Relaxed surfaces of ZnAl2GeN4 (Pmn21)

Miller indices refer to the conventional cell with roughly a = 6.3 Å, b = 5.4 Å, c = 5.0 Å. A slab's termination, or an adsorbate's site, needn't be the most stable one. Unless it was free, the lattice is the bulk crystal's, which may come from another functional.

A (010) slab (8 Al, 4 Ge, 16 N and 4 Zn atoms), relaxed in r2SCAN:
32
Lattice="5.097 0 0 0 6.3179 0 0 0 23.0266" pbc="T T F"
N 3.056 0 6.98
Zn 4.929 0 7.181
N 3.246 3.159 7.192
Ge 4.983 3.159 7.357
Al 2.583 1.517 7.819
Al 2.583 4.801 7.819
N 0.691 1.66 7.945
N 0.691 4.658 7.945
N 3.213 1.49 9.675
N 3.213 4.828 9.675
Al 5.094 1.572 9.764
Al 5.094 4.746 9.764
N 0.692 0 10.481
Ge 2.562 0 10.556
Zn 2.56 3.159 10.583
N 0.502 3.159 10.657
Zn 0.011 0 12.443
N 3.051 0 12.369
Ge 0.014 3.159 12.471
N 3.24 3.159 12.546
Al 2.545 1.587 13.263
Al 2.545 4.731 13.263
N 0.665 1.669 13.352
N 0.665 4.649 13.352
N 3.239 1.499 15.082
N 3.239 4.819 15.082
Al 0.034 1.642 15.208
Al 0.034 4.676 15.208
Ge 2.434 0 15.669
N 0.697 0 15.834
Zn 2.38 3.159 15.845
N 0.508 3.159 16.047

A (110) slab (12 Al, 6 Ge, 24 N and 6 Zn atoms), relaxed in r2SCAN:
48
Lattice="5.097 0 0 0 8.3131 0 0 0 25.5773" pbc="T T F"
N 0.541 1.823 7.022
Zn 2.439 1.677 7.133
N 3.233 8.248 7.35
Al 4.983 0.228 7.519
N 0.681 4.722 8.105
Ge 0.034 3.021 8.288
Al 2.453 4.679 8.299
N 3.252 3.051 8.421
N 0.687 7.621 8.906
Ge 2.551 7.701 8.938
Al 0.007 5.931 9.331
N 3.222 5.997 9.279
N 0.666 2.474 10.006
Al 2.552 2.327 10.066
N 3.042 0.529 10.364
Zn 0.008 0.594 10.409
Zn 2.546 5.334 11.122
N 0.493 5.362 11.103
N 3.213 3.436 11.448
Al 0.009 3.545 11.396
Al 2.551 8.276 12.1
N 0.662 8.229 12.206
Ge 5.093 6.518 12.473
N 3.228 6.58 12.561
N 0.679 2.844 13.017
Ge 2.545 2.906 13.105
N 3.21 1.195 13.371
Al 0.002 1.148 13.477
N 0.664 5.988 14.13
Al 2.557 5.879 14.181
N 3.042 4.061 14.474
Zn 5.094 4.09 14.455
Zn 2.556 0.517 15.168
N 0.494 0.582 15.213
Al 0.004 7.096 15.511
N 3.214 6.95 15.571
Al 2.556 3.493 16.247
N 0.674 3.427 16.298
Ge 0.002 1.723 16.639
N 3.236 1.803 16.671
N 0.704 6.373 17.156
Al 5.001 4.745 17.278
Ge 2.582 6.403 17.289
N 3.229 4.702 17.472
Al 2.435 0.883 18.059
N 0.685 1.175 18.228
Zn 4.988 7.746 18.444
N 3.089 7.6 18.555

A (100) slab (8 Al, 4 Ge, 16 N and 4 Zn atoms), relaxed in r2SCAN with the first 16 atoms held:
32
Lattice="5.097 0 0 0 5.4029 0 0 0 25.0994" pbc="T T F"
N 3.205 3.563 10.129
Al 2.545 1.799 10.229
Al 5.094 3.604 10.235
N 0.657 1.84 10.335
Ge 5.087 0.933 11.811
N 3.221 1.034 11.811
N 0.489 4.543 11.811
Zn 2.546 4.5 11.811
N 0.657 1.84 13.288
Al 2.545 1.799 13.394
Al 5.094 3.604 13.388
N 3.205 3.563 13.494
N 3.038 0.86 14.97
Zn 5.095 0.903 14.97
N 0.673 4.368 14.97
Ge 2.538 4.47 14.97
N 0.677 1.802 6.903
N 3.233 3.548 7.172
Al 2.405 1.923 7.251
Al 5.021 3.361 7.276
Zn 0.011 0.879 8.552
N 3.051 0.852 8.64
N 0.68 4.368 8.644
Ge 2.55 4.468 8.619
N 3.219 3.564 16.452
Al 2.565 1.816 16.582
Al 0.001 3.598 16.59
N 0.686 1.861 16.689
Ge 4.966 0.744 17.886
Zn 2.454 4.634 17.998
N 3.245 1 18.089
N 0.547 4.529 18.1

A (230) slab (28 Al, 14 Ge, 56 N and 14 Zn atoms), relaxed in r2SCAN:
112
Lattice="5.097 0 0 0 21.8177 0 0 0 24.8986" pbc="T T F"
N 0.669 2.278 7.04
N 3.223 5.894 6.987
N 0.538 7.811 7.037
N 3.246 0.558 7.078
Zn 2.437 7.656 7.121
Al 2.451 2.167 7.248
Al 4.971 6.16 7.213
Ge 4.993 0.683 7.259
N 3.205 3.308 8.436
N 0.68 4.978 8.389
Ge 2.544 5.056 8.442
Al 5.084 3.267 8.519
Ge 0.032 8.748 8.512
N 3.243 14.046 8.544
N 3.074 19.524 8.503
Al 2.582 21.234 8.484
N 0.686 21.464 8.489
N 3.249 8.746 8.644
N 0.563 15.963 8.601
N 0.684 10.441 8.653
Zn 2.474 15.833 8.681
Zn 4.952 19.577 8.701
Al 2.458 10.381 8.829
Al 4.995 14.307 8.77
N 3.23 11.478 10.042
N 0.699 13.14 9.963
Ge 2.561 13.235 10.012
Al 2.578 18.646 10.016
N 3.202 0.373 10.079
Al 5.089 0.469 10.124
N 0.482 2.322 10.108
Zn 2.544 2.271 10.144
N 3.034 5.894 10.062
Zn 5.096 5.963 10.132
Al 2.548 7.728 10.12
N 0.66 7.871 10.093
Al 0.014 11.415 10.083
Ge 0.027 16.855 10.094
N 3.26 16.902 10.21
N 0.693 18.59 10.188
N 0.688 21.291 11.529
N 3.055 14.073 11.622
N 3.221 19.601 11.586
Ge 2.562 21.316 11.614
Ge 5.086 3.2 11.691
Al 2.544 5.003 11.659
N 3.209 8.545 11.691
Al 0.008 8.676 11.66
N 0.495 10.504 11.719
Zn 2.548 10.495 11.714
Zn 0.016 14.128 11.694
Al 2.572 15.921 11.669
N 0.686 16.038 11.657
Al 0.011 19.516 11.681
N 3.221 3.251 11.78
N 0.653 4.935 11.752
N 3.201 5.974 13.147
N 0.672 7.658 13.118
Zn 0 0.413 13.184
N 3.044 0.405 13.18
Al 2.556 2.233 13.238
N 0.661 2.364 13.207
Al 5.092 5.906 13.24
Ge 2.538 7.708 13.207
Al 2.56 13.21 13.218
N 3.234 16.688 13.241
Al 0.024 16.806 13.23
Zn 2.564 18.599 13.204
Ge 0.014 11.41 13.284
N 0.673 13.125 13.313
N 0.506 18.653 13.276
N 3.236 11.435 13.37
N 3.242 14.136 14.711
N 0.711 15.824 14.688
N 3.209 3.038 14.806
Al 0 3.181 14.778
Zn 2.548 4.946 14.767
N 0.485 5.015 14.837
N 3.03 8.587 14.79
Zn 5.092 8.637 14.754
Al 2.54 10.44 14.775
N 0.653 10.536 14.819
Ge 2.576 15.872 14.805
Al 2.563 21.311 14.815
Al 0.03 14.081 14.883
Ge 0.013 19.492 14.886
N 3.247 19.586 14.935
N 0.681 21.249 14.857
Al 5.007 0.528 16.069
Al 2.446 18.419 16.129
N 3.233 0.468 16.245
Zn 2.404 13.149 16.197
Zn 5.023 16.893 16.218
N 0.701 2.163 16.255
N 3.111 16.763 16.298
Ge 2.581 2.16 16.387
Al 2.536 7.642 16.379
N 3.235 11.263 16.41
Al 0.034 11.492 16.415
N 0.525 13.202 16.395
N 0.695 18.681 16.355
N 3.228 5.93 16.509
Ge 5.092 5.853 16.457
N 0.657 7.601 16.463
Ge 2.444 10.226 17.64
Al 2.423 4.749 17.686
Al 5 8.742 17.651
Zn 4.985 3.252 17.777
N 0.698 10.35 17.82
N 3.086 3.098 17.861
N 0.675 5.015 17.912
N 3.217 8.631 17.859

A (120) slab (20 Al, 10 Ge, 40 N and 10 Zn atoms), relaxed in r2SCAN:
80
Lattice="5.097 0 0 0 13.7425 0 0 0 25.8857" pbc="T T F"
N 3.249 1.171 7.054
Ge 4.996 1.278 7.246
N 0.673 2.883 7.2
Al 2.457 2.758 7.396
N 3.228 6.502 7.559
Al 4.979 6.734 7.812
Zn 2.466 8.264 7.918
N 0.555 8.389 7.856
N 3.071 11.913 8.159
N 0.686 0.101 8.35
Al 2.584 13.622 8.318
Zn 4.952 11.964 8.362
N 3.21 3.761 8.7
Al 5.088 3.711 8.78
N 0.685 5.422 8.848
Ge 2.551 5.507 8.91
Ge 0.018 9.101 9.442
N 3.252 9.123 9.574
Al 2.575 10.886 9.57
N 0.689 10.801 9.735
N 3.204 0.646 10.008
Al 5.092 0.747 10.073
N 0.485 2.584 10.247
Zn 2.547 2.539 10.276
N 3.037 6.144 10.62
Zn 0 6.196 10.696
Al 2.558 7.977 10.893
N 0.67 8.092 10.904
N 3.219 11.647 11.233
Al 0.009 11.569 11.314
N 0.688 13.334 11.353
Ge 2.56 13.361 11.435
Ge 5.09 3.279 11.922
N 3.225 3.318 12.008
Al 2.548 5.074 12.098
N 0.657 4.991 12.186
Al 0.007 8.687 12.547
N 3.216 8.565 12.566
Zn 2.556 10.488 12.735
N 0.503 10.497 12.805
N 3.051 0.341 13.081
Zn 0.008 0.35 13.15
Al 2.556 2.151 13.339
N 0.668 2.273 13.319
N 3.206 5.847 13.7
Al 5.096 5.764 13.788
N 0.677 7.52 13.878
Ge 2.542 7.559 13.964
Ge 0.011 11.22 14.451
N 3.236 11.246 14.533
Al 2.558 13.012 14.572
N 0.671 12.933 14.652
N 3.219 2.746 14.982
Al 0.009 2.861 14.993
Zn 2.548 4.642 15.19
N 0.488 4.694 15.265
N 3.033 8.254 15.639
Zn 5.096 8.298 15.61
Al 2.543 10.091 15.813
N 0.656 10.191 15.878
N 3.238 0.037 16.151
N 0.703 1.715 16.312
Al 0.026 13.694 16.316
Ge 2.567 1.737 16.444
Ge 0.002 5.33 16.975
N 3.234 5.416 17.038
Al 2.539 7.127 17.106
N 0.661 7.077 17.185
N 3.235 10.737 17.536
Zn 2.403 12.616 17.524
Al 0.035 10.958 17.567
N 0.523 12.668 17.727
N 3.103 2.448 18.03
Zn 5.014 2.574 17.968
Al 2.43 4.103 18.074
N 0.679 4.336 18.327
Al 5.006 8.079 18.49
Ge 2.448 9.56 18.64
N 3.222 7.955 18.686
N 0.7 9.667 18.832

A (210) slab (16 Al, 8 Ge, 32 N and 8 Zn atoms), relaxed in r2SCAN:
64
Lattice="5.097 0 0 0 12.5172 0 0 0 23.1686" pbc="T T F"
N 0.686 2.457 6.935
N 0.666 11.626 7.044
N 0.535 5.513 7.118
N 0.671 8.577 7.166
Al 2.395 2.344 7.28
Zn 2.429 5.46 7.26
Al 2.435 8.593 7.341
Ge 2.367 11.713 7.323
Zn 0.005 0.846 7.726
Al 0.039 3.897 7.834
N 3.237 10.183 7.758
N 3.09 0.737 7.939
Ge 0.038 7.025 7.922
Al 0.015 10.136 7.878
N 3.244 3.814 8.003
N 3.254 7.131 8.034
N 0.69 3.778 9.696
N 0.672 7.113 9.72
Al 2.55 0.772 9.821
Ge 2.543 3.864 9.768
Al 2.549 6.994 9.818
N 0.485 10.173 9.768
N 0.677 0.74 9.869
Zn 2.524 10.138 9.851
Al 0.025 2.32 10.648
N 3.231 2.337 10.563
Zn 0.026 5.431 10.648
N 3.065 5.4 10.669
Al 0.009 8.569 10.663
Ge 0.008 11.738 10.655
N 3.232 11.801 10.733
N 3.213 8.493 10.755
N 0.684 8.45 12.436
N 0.665 11.758 12.414
N 0.516 2.334 12.5
Zn 2.575 2.303 12.52
Al 2.574 5.413 12.52
Ge 2.556 8.513 12.514
Al 2.557 11.682 12.505
N 0.683 5.397 12.605
Al 0.002 6.962 13.347
N 3.226 6.994 13.299
Zn 5.073 10.113 13.318
N 3.22 0.621 13.449
Al 0 0.739 13.351
Ge 5.092 3.869 13.4
N 3.033 10.078 13.4
N 3.238 3.956 13.473
N 0.706 0.603 15.135
Ge 2.586 0.709 15.247
N 0.696 3.92 15.165
N 0.542 6.997 15.23
Al 2.587 3.837 15.335
Al 2.564 10.115 15.291
Zn 2.553 6.887 15.442
N 0.689 10.068 15.411
Ge 4.916 8.538 15.846
Al 4.983 11.658 15.828
Zn 4.978 2.274 15.909
Al 4.944 5.389 15.889
N 3.219 11.674 16.002
N 3.084 2.221 16.05
N 3.214 8.625 16.125
N 3.235 5.276 16.233
